Relaxed point defects in LuAlO3 (Pnma)

Each is one defect in a periodic cell, named by the atoms that it adds and removes. Nearby atoms may have rearranged, and its site needn't be the most stable one. Unless it was free, the lattice is the bulk crystal's, which may come from another functional.

Be in place of one Al atom (Al15BeLu16O48, charge -1), loosely relaxed in r2SCAN:
80
Lattice="0 0 10.188 -5.3296 -7.3072 5.094 5.3296 -7.3072 5.094" pbc="T T T"
Lu -0.348 -1.821 2.606
O 1.062 -3.294 3.567
O -1.593 -3.291 4.069
O -0.159 -5.482 4.617
Al 0.003 -7.308 5.099
Al -0.013 -3.654 5.102
Lu -2.356 -5.516 5.168
Lu 3.037 -5.498 5.177
O 0.138 -1.828 5.595
O -3.654 -6.973 6.15
O 1.592 -6.951 6.115
O 1.592 -4.021 6.115
O -1.036 -6.965 6.642
O 4.23 -7.008 6.609
O -1.086 -4.027 6.619
O -2.503 -9.149 7.161
O 2.786 -9.149 7.168
Al 2.652 -7.319 7.648
Lu 0.334 -5.474 7.554
Al -2.668 -3.658 7.649
Lu -0.329 -9.15 7.714
Al -2.64 -7.314 7.653
Lu -0.328 -1.789 7.757
O -2.81 -5.483 8.143
O 2.506 -5.485 8.126
O 1.072 -10.605 8.676
O -4.259 -7.69 8.655
O 1.071 -7.681 8.67
O 1.064 -3.287 8.659
O -1.596 -10.594 9.178
O -1.584 -7.683 9.176
O 3.732 -7.683 9.168
O -1.596 -3.299 9.169
O -0.153 -5.481 9.697
O -0.152 -12.765 9.774
Lu -3.018 -9.138 10.103
Lu 2.331 -9.141 10.116
Al -0.009 -10.956 10.206
Al -0.002 -7.311 10.194
Al -0.008 -3.652 10.183
Lu -2.339 -5.473 10.274
Lu 3.004 -5.461 10.268
O 0.077 -1.803 10.64
O 0.157 -9.136 10.696
O 1.6 -11.323 11.217
O -3.73 -6.95 11.169
O 1.59 -6.931 11.206
O 1.569 -4.004 11.217
O -1.072 -11.322 11.749
O -1.076 -6.936 11.712
O 4.251 -6.939 11.71
O -1.079 -4.008 11.716
O -2.498 -9.139 12.231
O 2.816 -9.127 12.256
Lu 0.355 -12.872 12.541
Al -2.67 -7.315 12.711
Al 2.654 -7.304 12.733
Lu 0.327 -5.477 12.662
Al -2.664 -10.954 12.751
Lu -0.342 -9.144 12.842
O -2.812 -5.479 13.204
O 2.512 -5.477 13.223
O -4.239 -7.662 13.681
O 1.085 -10.582 13.765
O 1.068 -7.662 13.752
O -1.62 -10.573 14.292
O -1.589 -7.658 14.259
O 3.717 -7.66 14.273
O -0.165 -12.792 14.734
Lu 2.321 -9.144 15.203
Lu -3.094 -9.015 15.207
Al 0 -14.602 15.271
Al -0.004 -10.987 15.277
Be 5.003 -7.508 15.362
O 0.152 -9.139 15.762
O 1.583 -11.326 16.301
O -1.065 -11.353 16.82
Al -2.662 -10.959 17.825
Al 2.647 -10.968 17.829
Lu 0.316 -12.852 17.868

Be in place of one Al atom (Al15BeLu16O48, charge +3), loosely relaxed in r2SCAN:
80
Lattice="0 0 10.188 -5.3296 -7.3072 5.094 5.3296 -7.3072 5.094" pbc="T T T"
Lu -0.364 -1.863 2.879
O 1.09 -3.356 3.573
O -1.599 -3.355 4.088
O -0.083 -5.502 4.622
Be -4.756 -6.859 4.86
Al 0.032 -3.691 5.09
Lu -2.253 -5.423 5.174
Lu 2.929 -5.361 5.165
O 0.135 -1.822 5.423
O 1.668 -7.021 6.04
O -3.7 -6.866 6.048
O 1.564 -3.972 6.144
O 4.261 -7.101 6.622
O -1.054 -6.952 6.597
O -1.038 -3.969 6.624
O 2.81 -9.167 7.209
O -2.556 -9.119 7.151
Lu 0.303 -5.502 7.548
Al -2.658 -7.287 7.606
Al 2.659 -3.646 7.638
Lu -0.219 -1.869 7.561
Lu -0.382 -9.155 7.703
Al 2.546 -7.384 7.666
O 2.532 -5.523 8.029
O -2.773 -5.434 8.098
O 1.044 -10.622 8.642
O 1.012 -7.679 8.623
O -4.273 -7.587 8.617
O 1.075 -3.276 8.71
O -1.622 -7.661 9.145
O -1.545 -3.135 9.15
O -1.62 -10.63 9.156
O 3.697 -7.647 9.171
O -0.192 -12.82 9.682
O -0.205 -5.482 9.654
Lu 2.282 -9.175 10.085
Lu -2.976 -9.109 10.089
Al -0.06 -3.719 10.148
Al -0.012 -10.964 10.171
Al -0.052 -7.313 10.151
Lu 2.954 -5.429 10.188
Lu -2.383 -5.524 10.263
O 0.118 -9.133 10.652
O 0.095 -1.786 10.884
O 1.529 -6.907 11.111
O 1.609 -11.278 11.187
O -3.787 -6.958 11.217
O 1.512 -3.956 11.199
O -1.079 -11.341 11.698
O -1.101 -6.949 11.692
O -1.13 -4.044 11.677
O 4.241 -6.991 11.785
O -2.564 -9.131 12.25
O 2.875 -9.079 12.263
Al 2.533 -7.295 12.524
Lu 0.278 -5.458 12.639
Lu 0.402 -12.753 12.655
Al 2.689 -10.91 12.736
Al -2.668 -7.296 12.728
Al -2.687 -3.685 12.729
Al 2.638 -3.654 12.707
Lu -0.351 -9.139 12.796
O 2.518 -5.552 13.2
O -2.85 -5.492 13.224
O 1.064 -10.62 13.733
O 1.172 -7.723 13.741
O -4.276 -7.674 13.779
O -1.62 -10.614 14.244
O -1.56 -7.671 14.228
O -0.185 -12.783 14.802
Lu -2.988 -9.097 15.185
Al -0.016 -14.573 15.27
Al -0.05 -10.967 15.256
Lu 2.24 -9.233 15.274
Al 0.017 -7.326 15.258
O 4.572 -7.9 15.604
O 0.104 -9.15 15.742
O 1.566 -11.299 16.271
O -1.132 -11.318 16.778
Lu 0.288 -12.751 17.709

Be in place of one Al atom (Al15BeLu16O48, atomic moments summing to 0.9 μB), loosely relaxed in r2SCAN:
80
Lattice="0 0 10.188 -5.3296 -7.3072 5.094 5.3296 -7.3072 5.094" pbc="T T T"
Lu -0.341 -1.841 2.644
O 1.078 -3.298 3.58
O -1.586 -3.288 4.072
O -0.15 -5.481 4.623
Al 0.002 -7.306 5.099
Al -0.008 -3.658 5.107
Lu -2.339 -5.507 5.175
Lu 3.007 -5.5 5.19
O 0.14 -1.826 5.589
O -3.66 -6.961 6.137
O 1.585 -6.957 6.117
O 1.592 -4.012 6.122
O -1.039 -6.968 6.644
O 4.225 -6.992 6.595
O -1.083 -4.016 6.626
O -2.507 -9.149 7.173
O 2.796 -9.145 7.159
Al 2.652 -10.964 7.645
Al 2.642 -7.322 7.645
Lu 0.329 -5.477 7.56
Al -2.672 -3.665 7.646
Lu -0.322 -9.139 7.704
Al -2.64 -7.314 7.65
Al 2.659 -3.651 7.663
Lu -0.352 -1.809 7.742
O -2.812 -5.488 8.133
O 2.506 -5.485 8.122
O 1.083 -10.581 8.678
O -4.259 -7.68 8.656
O 1.072 -7.68 8.673
O 1.06 -3.27 8.67
O -1.578 -10.61 9.171
O -1.586 -7.688 9.177
O 3.737 -7.679 9.159
O -1.605 -3.308 9.174
O -0.18 -12.714 9.681
O -0.15 -5.484 9.699
Lu -3.019 -9.139 10.104
Lu 2.34 -9.129 10.114
Al 0.015 -10.924 10.216
Al -0.002 -7.308 10.194
Al -0.013 -3.661 10.189
Lu -2.336 -5.467 10.264
Lu 2.986 -5.47 10.263
O 0.156 -9.126 10.706
O 0.073 -1.823 10.666
O 1.592 -11.335 11.214
O -3.73 -6.95 11.173
O 1.59 -6.94 11.21
O 1.565 -4.012 11.219
O -1.076 -11.325 11.731
O 4.251 -6.957 11.721
O -1.074 -6.936 11.711
O -1.085 -4.018 11.721
O -2.519 -9.131 12.247
O 2.807 -9.137 12.263
Lu 0.348 -12.865 12.581
Al -2.637 -7.287 12.706
Al 2.648 -7.312 12.74
Lu 0.329 -5.477 12.665
Al 2.662 -3.661 12.723
Lu -0.342 -9.145 12.853
O -2.827 -5.475 13.214
O 2.517 -5.486 13.233
O -4.218 -7.668 13.666
O 1.072 -10.602 13.76
O 1.068 -7.668 13.756
O -1.626 -10.575 14.286
O -1.59 -7.652 14.259
O 3.717 -7.689 14.288
O -0.171 -12.796 14.758
Lu 2.295 -9.172 15.202
Lu -3.086 -9.024 15.22
Al -0.004 -14.606 15.271
Al -0.025 -10.982 15.271
Be 4.868 -7.643 15.438
O 0.138 -9.143 15.755
O 1.575 -11.326 16.303
O -1.077 -11.35 16.815
Lu 0.323 -12.825 17.77

Be in place of one Al atom (Al15BeLu16O48, charge +2, atomic moments summing to 0.9 μB), loosely relaxed in r2SCAN:
80
Lattice="0 0 10.188 -5.3296 -7.3072 5.094 5.3296 -7.3072 5.094" pbc="T T T"
Lu -0.344 -1.841 2.739
O 1.082 -3.338 3.549
O -1.59 -3.331 4.069
O -0.126 -5.493 4.611
Be -4.887 -6.93 4.897
Al 0.018 -3.676 5.069
Lu -2.298 -5.439 5.175
Lu 2.994 -5.417 5.189
O 0.141 -1.823 5.466
O 1.595 -6.979 6.083
O -3.752 -6.9 6.064
O 1.581 -3.985 6.11
O -1.087 -6.951 6.598
O 4.151 -6.993 6.619
O -1.05 -3.968 6.615
O -2.544 -9.138 7.144
O 2.813 -9.151 7.195
Lu 0.301 -5.486 7.536
Al -2.67 -7.301 7.61
Al 2.659 -3.657 7.636
Lu -0.215 -1.883 7.594
Lu -0.368 -9.151 7.694
Al 2.548 -7.358 7.669
O 2.511 -5.507 8.06
O -2.788 -5.447 8.099
O 1.066 -10.59 8.644
O 1.023 -7.684 8.638
O -4.274 -7.615 8.617
O 1.087 -3.322 8.672
O -1.622 -7.677 9.148
O -1.607 -10.622 9.161
O 3.705 -7.636 9.167
O -1.549 -3.172 9.155
O -0.12 -12.757 9.695
O -0.205 -5.499 9.655
Lu 2.311 -9.164 10.086
Lu -2.984 -9.127 10.096
Al 0.006 -10.944 10.172
Al -0.046 -7.319 10.156
Lu 2.995 -5.448 10.189
Al -0.034 -3.73 10.156
Lu -2.375 -5.517 10.263
O 0.137 -9.131 10.668
O 0.276 -2.039 10.843
O 1.545 -6.917 11.117
O 1.62 -11.261 11.201
O -3.778 -6.957 11.213
O 1.56 -4.058 11.221
O -1.07 -11.314 11.709
O -1.093 -6.957 11.7
O -1.13 -4.075 11.687
O 4.238 -6.976 11.772
O -2.57 -9.132 12.261
O 2.886 -9.07 12.297
Al 2.543 -7.288 12.54
Lu 0.389 -12.758 12.636
Lu 0.293 -5.478 12.649
Al 2.689 -10.917 12.747
Al -2.675 -7.296 12.727
Al -2.675 -3.676 12.729
Al 2.658 -3.675 12.722
Lu -0.356 -9.133 12.807
O 2.543 -5.56 13.233
O -2.847 -5.491 13.222
O 1.071 -10.609 13.733
O 1.158 -7.702 13.744
O -4.305 -7.669 13.782
O -1.605 -10.617 14.249
O -1.573 -7.661 14.23
O -0.155 -12.784 14.79
Lu -2.984 -9.105 15.177
Al -0.011 -14.591 15.263
Al -0.019 -10.961 15.262
Lu 2.285 -9.178 15.264
Al 0.003 -7.313 15.269
O 4.228 -7.633 15.48
O 0.126 -9.14 15.737
O 1.581 -11.294 16.275
O -1.101 -11.318 16.788
Lu 0.304 -12.757 17.725

Be in place of one Al atom (Al39BeLu40O120, charge +1), relaxed in r2SCAN:
200
Lattice="5.3296 7.3072 -10.188 5.3296 -7.3072 -10.188 -10.6593 7.3072 -5.094" pbc="T T T"
O 2.795 5.498 -23.428
Lu -0.382 5.571 -22.801
O 1.061 4.048 -21.911
O 1.075 6.971 -21.902
O 3.737 4.02 -21.401
O -1.62 6.935 -21.314
Al 5.331 3.649 -20.367
Al 0.007 3.666 -20.378
Lu 2.334 5.488 -20.447
Al -0.004 7.319 -20.35
Lu -2.33 9.135 -20.275
Lu 8.378 1.823 -20.157
O 0.155 5.491 -19.891
O 6.926 0.341 -19.354
O 1.597 3.302 -19.358
O 1.591 7.667 -19.351
O 6.925 3.292 -19.344
O 4.252 3.299 -18.85
O -1.06 3.304 -18.844
O -1.068 7.671 -18.815
O 9.508 0.424 -18.65
O -2.514 5.481 -18.297
O 2.814 5.487 -18.295
Lu 0.343 1.832 -17.906
Lu 5.632 1.831 -17.889
Lu 0.33 9.145 -17.907
Al 7.964 0.015 -17.774
Al -2.647 3.658 -17.823
Al 2.669 3.657 -17.829
Lu -0.328 5.485 -17.752
Al -2.664 7.308 -17.816
Al 2.66 7.309 -17.822
Al -2.656 10.962 -17.827
O -2.775 1.842 -17.346
O 2.529 1.83 -17.346
O 7.775 1.852 -17.293
O -2.818 9.14 -17.339
O 1.086 -0.363 -16.81
O 6.386 -0.367 -16.793
O -4.256 3.999 -16.816
O 1.085 4.024 -16.802
O 6.394 4.036 -16.803
O -4.254 6.935 -16.807
O 1.075 6.947 -16.803
O -4.254 11.327 -16.794
O 3.74 -0.366 -16.297
O -1.577 4.018 -16.289
O 3.742 4.016 -16.298
O -1.596 6.95 -16.284
O -0.167 9.144 -15.768
O -0.11 1.836 -15.75
O 5.172 1.828 -15.742
Be -4.911 0.315 -15.497
Lu -2.998 5.478 -15.363
Lu 2.334 5.462 -15.365
Lu 2.342 -1.828 -15.347
Lu 7.645 -1.846 -15.339
Al 0.019 -0.006 -15.28
Al 5.321 -0.008 -15.274
Al -5.318 3.646 -15.283
Al 0.014 3.668 -15.273
Al 5.331 3.657 -15.285
Al -0.022 7.313 -15.288
Lu -2.286 1.843 -15.195
Lu 2.991 1.824 -15.196
Lu -2.345 9.156 -15.195
O -5.352 12.771 -14.863
O 0.163 -1.834 -14.788
O 5.462 -1.837 -14.79
O -5.18 5.472 -14.796
O 0.165 5.493 -14.775
O 5.478 5.492 -14.815
O 6.929 -4.008 -14.264
O -3.742 0.345 -14.324
O 1.598 0.35 -14.26
O 6.913 0.358 -14.251
O -3.733 3.286 -14.281
O 1.616 3.33 -14.256
O 6.916 3.303 -14.254
O -3.742 7.68 -14.264
O 1.566 7.697 -14.307
O -3.788 10.678 -14.278
O -1.068 0.359 -13.757
O -1.095 10.614 -13.755
O 4.25 0.347 -13.746
O -1.059 3.306 -13.744
O 4.263 3.32 -13.745
O -1.066 7.682 -13.739
O 2.809 -1.848 -13.198
O -2.516 5.482 -13.219
O 2.865 5.525 -13.131
Al 2.552 7.326 -12.878
Lu -5.005 1.794 -12.823
Lu 0.336 1.821 -12.807
Lu 5.666 1.811 -12.842
Lu -5.011 9.141 -12.807
Lu 0.304 9.177 -12.798
Al 2.678 -3.689 -12.702
Al -2.662 0.003 -12.748
Al 2.661 -0.015 -12.729
Al -2.676 3.649 -12.738
Al 2.677 3.644 -12.719
Lu 5.074 5.467 -12.684
Al -2.663 7.315 -12.741
Al -2.691 10.991 -12.735
Lu -0.336 -1.827 -12.648
Lu 4.992 -1.833 -12.644
Lu -5.659 5.477 -12.65
Lu -0.343 5.467 -12.636
O -2.8 1.819 -12.274
O 2.515 1.812 -12.263
O -2.822 9.154 -12.269
O 1.073 -3.323 -11.713
O 1.073 -0.368 -11.71
O -4.25 4.016 -11.717
O 1.069 3.997 -11.716
O 1.174 6.899 -11.683
O -4.243 6.952 -11.717
O 3.747 -3.319 -11.19
O -1.593 -0.361 -11.207
O 3.733 -0.373 -11.197
O 3.723 3.947 -11.2
O -6.919 4.018 -11.198
O -1.595 4.006 -11.205
O -1.563 6.946 -11.218
O -6.914 6.958 -11.204
O -6.919 11.323 -11.2
O 5.182 -5.526 -10.698
O -5.483 1.827 -10.662
O -0.149 1.819 -10.664
O 5.183 1.792 -10.691
O -5.463 9.142 -10.669
O -0.151 9.126 -10.665
O 4.451 6.398 -10.579
Lu 2.334 -1.842 -10.258
Lu -2.995 5.484 -10.271
Al -0.003 -0.006 -10.183
Al 5.33 -0.014 -10.186
Al -0.02 3.639 -10.186
Al 5.296 3.565 -10.228
Al -5.326 3.653 -10.191
Lu 2.314 5.386 -10.214
Al -5.318 7.31 -10.189
Al 0.017 7.306 -10.174
Lu -2.34 1.819 -10.118
Lu 2.984 1.799 -10.112
Lu -7.644 9.142 -10.109
Lu -2.336 9.136 -10.114
O 0.148 -1.832 -9.705
O -5.178 5.484 -9.709
O 0.138 5.471 -9.708
O 1.582 0.357 -9.16
O -3.738 3.296 -9.171
O 1.594 3.308 -9.179
O -3.731 7.668 -9.17
O 4.257 0.355 -8.659
O -1.074 3.286 -8.655
O 4.238 3.275 -8.675
O -6.39 7.674 -8.665
O -1.072 7.659 -8.657
O 4.261 -4.016 -8.648
O -1.075 0.352 -8.647
O -6.4 3.302 -8.65
O 2.81 -1.827 -8.111
O -7.845 5.484 -8.124
O -2.514 5.475 -8.123
O 2.787 5.472 -8.084
Lu 0.332 1.821 -7.704
Al -7.954 7.324 -7.651
Al 2.648 -3.645 -7.611
Lu -0.331 -1.814 -7.56
Al 2.668 0.001 -7.638
Al 2.669 3.644 -7.626
Al -2.667 3.657 -7.649
Lu -5.649 5.475 -7.562
Lu -0.335 5.473 -7.558
Al -2.662 7.303 -7.638
O -2.812 1.829 -7.167
O 2.517 1.827 -7.156
O 1.071 -0.345 -6.621
O -4.249 4.007 -6.609
O 1.058 3.991 -6.619
O -9.492 6.982 -6.641
O -1.601 -0.34 -6.074
O -6.927 4.033 -6.105
O -1.598 3.993 -6.101
O -6.88 6.946 -6.116
O -0.156 1.815 -5.537
Lu 2.342 -1.818 -5.176
Lu -8.334 5.521 -5.207
Al 0.006 -0.001 -5.084
Lu -2.336 1.862 -5.056
Al -5.336 3.659 -5.091
Al -0.003 3.652 -5.084
O 1.596 0.37 -4.078
O -3.745 3.259 -4.038
O -1.083 3.274 -3.555
O -1.073 0.324 -3.45
Lu 0.367 1.848 -2.649
O -2.792 1.741 -1.98

One interstitial F atom (Al16FLu16O48, charge -1), loosely relaxed in r2SCAN:
81
Lattice="0 0 10.188 -5.3296 -7.3072 5.094 5.3296 -7.3072 5.094" pbc="T T T"
Lu -0.313 -1.834 2.621
O 1.086 -3.313 3.546
O -1.562 -3.328 4.006
O -0.164 -5.441 4.668
Al -0.027 -7.282 5.098
Lu 3.02 -5.494 5.138
Al 0.03 -3.612 5.118
Al 0.027 -0.057 5.121
Lu -2.331 -5.44 5.187
O 0.437 -1.835 5.602
O 1.603 -6.951 6.096
O -3.736 -6.944 6.091
O 1.624 -4.055 6.117
O -1.073 -6.962 6.62
O 4.272 -6.937 6.604
O -1.065 -4.019 6.671
O -2.528 -9.141 7.126
O 2.806 -9.142 7.189
Lu 0.357 -5.483 7.54
Al -2.679 -7.311 7.616
Al 2.703 -7.278 7.587
Lu -0.372 -9.14 7.656
Lu -0.427 -1.835 7.721
O -2.819 -5.494 8.089
O 2.533 -5.484 8.13
O 1.037 -10.646 8.587
O -4.244 -7.662 8.639
O 1.037 -7.639 8.587
O 1.065 -3.285 8.634
O -1.58 -10.634 9.132
O -1.58 -7.65 9.132
O 3.768 -7.646 9.098
O -1.591 -3.386 9.231
O -0.114 -12.785 9.687
O -0.114 -5.499 9.687
Lu 2.196 -9.142 9.766
Lu -2.861 -9.142 10.131
Al -0.002 -10.988 10.179
Al -0.002 -7.295 10.178
Lu -2.31 -5.479 10.232
Al 0.014 -3.678 10.18
Lu 2.999 -5.535 10.28
O 0.099 -9.142 10.614
O 0.145 -1.834 10.661
F 3.638 -9.128 11.079
O 1.594 -11.272 11.194
O 1.595 -7.009 11.193
O -3.703 -6.921 11.21
O 1.593 -4.032 11.186
O -1.07 -11.347 11.693
O -1.069 -6.938 11.694
O -1.059 -4.04 11.698
O 4.268 -6.949 11.768
O -2.429 -9.142 12.275
Lu 0.317 -12.801 12.708
Al -2.647 -10.968 12.73
Al -2.647 -7.316 12.73
Lu 0.317 -5.481 12.707
Al -2.626 -3.698 12.68
Al 2.651 -3.665 12.711
Al 2.624 -10.963 12.763
Lu -0.231 -9.142 12.813
Al 2.625 -7.321 12.76
O 2.49 -9.143 12.884
O -2.795 -5.492 13.224
O 2.509 -5.482 13.183
O -4.265 -7.692 13.727
O 0.964 -10.776 13.765
O 0.964 -7.508 13.765
O -1.608 -10.629 14.273
O -1.607 -7.656 14.273
O 3.738 -7.59 14.325
O -0.165 -12.842 14.855
Lu 2.32 -9.141 15.145
Lu -3.013 -9.141 15.152
Al -0.027 -11.001 15.286
Al -5.315 -7.298 15.273
O 0.152 -9.142 15.718
O 1.602 -11.333 16.285
O -1.074 -11.319 16.806
Lu 0.358 -12.797 17.728

One interstitial F atom (Al16FLu16O48, charge +1), loosely relaxed in r2SCAN:
81
Lattice="0 0 10.188 -5.3296 -7.3072 5.094 5.3296 -7.3072 5.094" pbc="T T T"
Lu -0.26 -1.745 2.582
O 1.12 -3.22 3.553
O -1.579 -3.27 4.071
O -0.136 -5.434 4.619
Al -0.045 -7.289 5.105
Lu -2.294 -5.338 5.121
Al 0.015 -3.594 5.072
Lu 2.939 -5.451 5.177
O 0.151 -1.784 5.56
F -3.925 -6.611 6.026
O 1.546 -6.918 6.127
O 1.582 -3.956 6.102
O -1.177 -6.864 6.621
O 4.25 -6.903 6.601
O -1.088 -3.953 6.611
O -2.184 -9.507 6.827
O -3.26 -8.569 6.969
O 2.819 -9.091 7.168
Lu 0.324 -5.432 7.541
Al 2.679 -10.904 7.635
Al 2.661 -7.28 7.637
Al 2.656 -3.645 7.623
Lu -0.391 -1.799 7.699
Lu -0.23 -9.133 7.771
Al -2.618 -7.1 7.786
O 2.522 -5.451 8.096
O -2.872 -5.388 8.142
O 1.033 -3.301 8.628
O 1.103 -10.59 8.68
O 1.075 -7.617 8.666
O -4.308 -7.481 8.69
O -1.606 -10.562 9.147
O -1.601 -7.705 9.129
O 3.724 -7.62 9.168
O -1.636 -3.269 9.154
O -0.242 -12.752 9.644
O -0.217 -5.469 9.67
Lu 2.327 -9.097 10.107
Al -0.022 -10.951 10.177
Lu -2.998 -9.113 10.16
Al -0.015 -7.274 10.179
Al -0.048 -3.634 10.17
Lu 2.972 -5.477 10.262
Lu -2.37 -5.403 10.319
O 0.119 -9.106 10.637
O 0.058 -1.769 10.569
O 1.561 -11.278 11.206
O -3.743 -6.923 11.218
O 1.554 -6.926 11.206
O 1.521 -4.04 11.2
O -1.111 -11.269 11.69
O 4.229 -6.958 11.732
O -1.106 -6.937 11.692
O -1.099 -3.979 11.697
O 2.762 -9.107 12.25
O -2.551 -9.104 12.319
Lu 0.285 -5.468 12.642
Lu 0.228 -12.682 12.746
Al 2.621 -10.909 12.729
Al -2.673 -7.26 12.737
Al 2.608 -7.295 12.731
Al 2.683 -3.77 12.745
Lu -0.337 -9.102 12.791
O 2.451 -5.497 13.233
O -2.79 -5.438 13.186
O 1.022 -10.574 13.759
O -4.297 -7.601 13.757
O 1.015 -7.648 13.755
O -1.602 -10.609 14.249
O 3.651 -7.642 14.245
O -1.639 -7.612 14.284
O -0.169 -12.743 14.856
Lu -3.069 -9.163 15.012
Lu 2.297 -9.118 15.212
Al 5.176 -7.272 15.19
Al -0.027 -14.573 15.297
Al -0.039 -10.924 15.317
O 0.143 -9.104 15.793
O 1.578 -11.255 16.313
O -1.066 -11.423 16.822
Lu 0.344 -12.791 17.729

One interstitial F atom (Al16FLu16O48, charge +3), loosely relaxed in r2SCAN:
81
Lattice="0 0 10.188 -5.3296 -7.3072 5.094 5.3296 -7.3072 5.094" pbc="T T T"
Lu -0.318 -1.851 2.587
O 1.102 -3.26 3.568
O -1.569 -3.31 4.068
O -0.099 -5.482 4.595
Lu -2.278 -5.48 5.11
Lu 2.955 -5.48 5.113
Al 0.032 -3.66 5.084
Al -0.022 -0.144 5.181
O 0.186 -1.867 5.598
O -3.701 -6.94 6.111
O 1.618 -6.944 6.105
O 1.617 -4.015 6.106
O 4.243 -7.009 6.558
O -1.048 -6.946 6.606
O -1.044 -4.013 6.605
O -2.504 -9.15 7.115
O 2.826 -9.128 7.207
Lu 0.374 -5.482 7.539
Al 2.668 -10.952 7.649
Al -2.609 -7.396 7.57
Al 2.689 -7.294 7.627
Lu -0.302 -9.103 7.75
Lu -0.298 -1.858 7.742
F -2.56 -5.48 7.983
O 2.59 -5.48 8.111
O 1.087 -10.607 8.661
O -4.205 -7.646 8.664
O 1.115 -7.641 8.66
O 1.116 -3.319 8.661
O -1.573 -10.596 9.129
O -1.587 -7.65 9.132
O -1.586 -3.313 9.129
O 3.814 -7.637 9.163
O -0.138 -5.481 9.694
O -0.127 -12.79 9.768
Al -0.013 -10.916 10.13
Lu -2.94 -9.144 10.145
Lu 2.346 -9.123 10.053
Al -0.016 -0.05 10.12
Al 0.011 -7.296 10.167
Al 0.012 -3.665 10.167
Lu 2.896 -5.478 10.274
Lu -2.296 -5.478 10.356
O 0.151 -9.125 10.628
O 0.149 -1.837 10.628
O 1.627 -11.334 11.213
O -3.742 -6.988 11.214
O 1.578 -6.952 11.205
O 1.578 -4.008 11.206
O -1.083 -11.267 11.658
O -1.07 -6.964 11.701
O 4.248 -6.95 11.709
O -1.074 -3.999 11.698
O 2.83 -9.118 12.201
Lu 0.294 -12.796 12.267
O -2.505 -9.141 12.295
Lu 0.334 -5.477 12.642
Al -2.639 -10.973 12.722
Al 2.723 -10.87 12.66
Al -2.663 -7.316 12.738
Al 2.664 -7.319 12.721
Lu -0.322 -9.113 12.772
O -2.795 -5.481 13.165
O 2.515 -5.483 13.183
O -4.242 -7.663 13.748
O 1.134 -10.602 13.771
O 1.1 -7.706 13.754
O 3.757 -7.679 14.217
O 0.992 -12.761 14.313
O -1.513 -10.626 14.259
O -1.569 -7.654 14.254
O -0.137 -12.784 15.104
Lu -2.985 -9.146 15.152
Lu 2.391 -9.122 15.245
Al 0.031 -7.302 15.276
Al -0.025 -10.809 15.378
O 0.186 -9.089 15.796
O 1.585 -11.276 16.317
O -1.083 -11.313 16.81
Lu 0.337 -12.788 17.764
Al -2.669 -10.951 17.818

One interstitial F atom (Al16FLu16O48, atomic moments summing to 0.9 μB), loosely relaxed in r2SCAN:
81
Lattice="0 0 10.188 -5.3296 -7.3072 5.094 5.3296 -7.3072 5.094" pbc="T T T"
Lu -0.304 -1.832 2.621
O 1.079 -3.316 3.549
O -1.566 -3.306 4.036
O -0.147 -5.466 4.644
Al -0.014 -7.302 5.102
Al 0.026 -3.634 5.111
Lu -2.322 -5.465 5.176
Lu 3.002 -5.486 5.152
O 0.371 -1.834 5.585
O 1.61 -6.959 6.102
O -3.737 -6.947 6.098
O 1.617 -4.049 6.121
O -1.075 -6.97 6.617
O 4.259 -6.955 6.587
O -1.069 -4.057 6.649
O -2.528 -9.142 7.147
O 2.812 -9.141 7.181
Lu 0.356 -5.498 7.539
Al -2.677 -7.313 7.624
Al 2.701 -7.287 7.606
Lu -0.364 -9.14 7.684
Al -2.689 -3.711 7.651
Lu -0.258 -1.832 7.762
O -2.828 -5.501 8.11
O 2.545 -5.489 8.12
O 1.05 -10.641 8.607
O -4.251 -7.658 8.642
O 1.05 -7.642 8.607
O 1.1 -3.302 8.654
O -1.589 -10.633 9.14
O -1.589 -7.65 9.141
O 3.762 -7.668 9.131
O -1.585 -3.289 9.144
O -0.143 -12.803 9.681
O -0.142 -5.48 9.68
Lu 2.198 -9.141 9.822
Lu -2.904 -9.14 10.115
Al -0.011 -10.994 10.172
Al -5.303 -7.34 10.205
Al -0.011 -7.289 10.173
Lu -2.327 -5.491 10.247
Al 0.014 -3.671 10.176
Lu 3.004 -5.509 10.27
O 0.093 -9.141 10.603
O 0.152 -1.834 10.643
O 1.584 -11.306 11.193
O 1.585 -6.977 11.192
O -3.713 -6.924 11.214
O 1.59 -4.029 11.194
F 3.612 -9.142 11.269
O -1.064 -11.341 11.698
O -1.064 -6.942 11.698
O 4.26 -6.919 11.742
O -1.071 -4.02 11.68
O -2.461 -9.141 12.261
O 2.263 -9.142 12.645
Lu 0.313 -12.813 12.684
Al -2.635 -10.97 12.73
Al -2.635 -7.312 12.729
Al 2.64 -7.264 12.745
Lu 0.311 -5.472 12.686
Al -2.63 -3.688 12.701
Al 2.652 -3.664 12.719
Lu -0.268 -9.14 12.79
O -2.785 -5.486 13.214
O 2.5 -5.475 13.204
O -4.23 -7.673 13.747
O 1.024 -10.707 13.785
O 1.023 -7.576 13.784
O 3.744 -7.688 14.239
O -1.583 -10.619 14.262
O -1.584 -7.664 14.264
O -0.148 -12.816 14.831
Lu -2.98 -9.142 15.182
Lu 2.334 -9.141 15.21
Al -0.015 -10.981 15.291
Al -5.316 -7.305 15.27
O 0.158 -9.141 15.744
O 1.609 -11.323 16.291
O -1.076 -11.314 16.804
Lu 0.355 -12.786 17.728
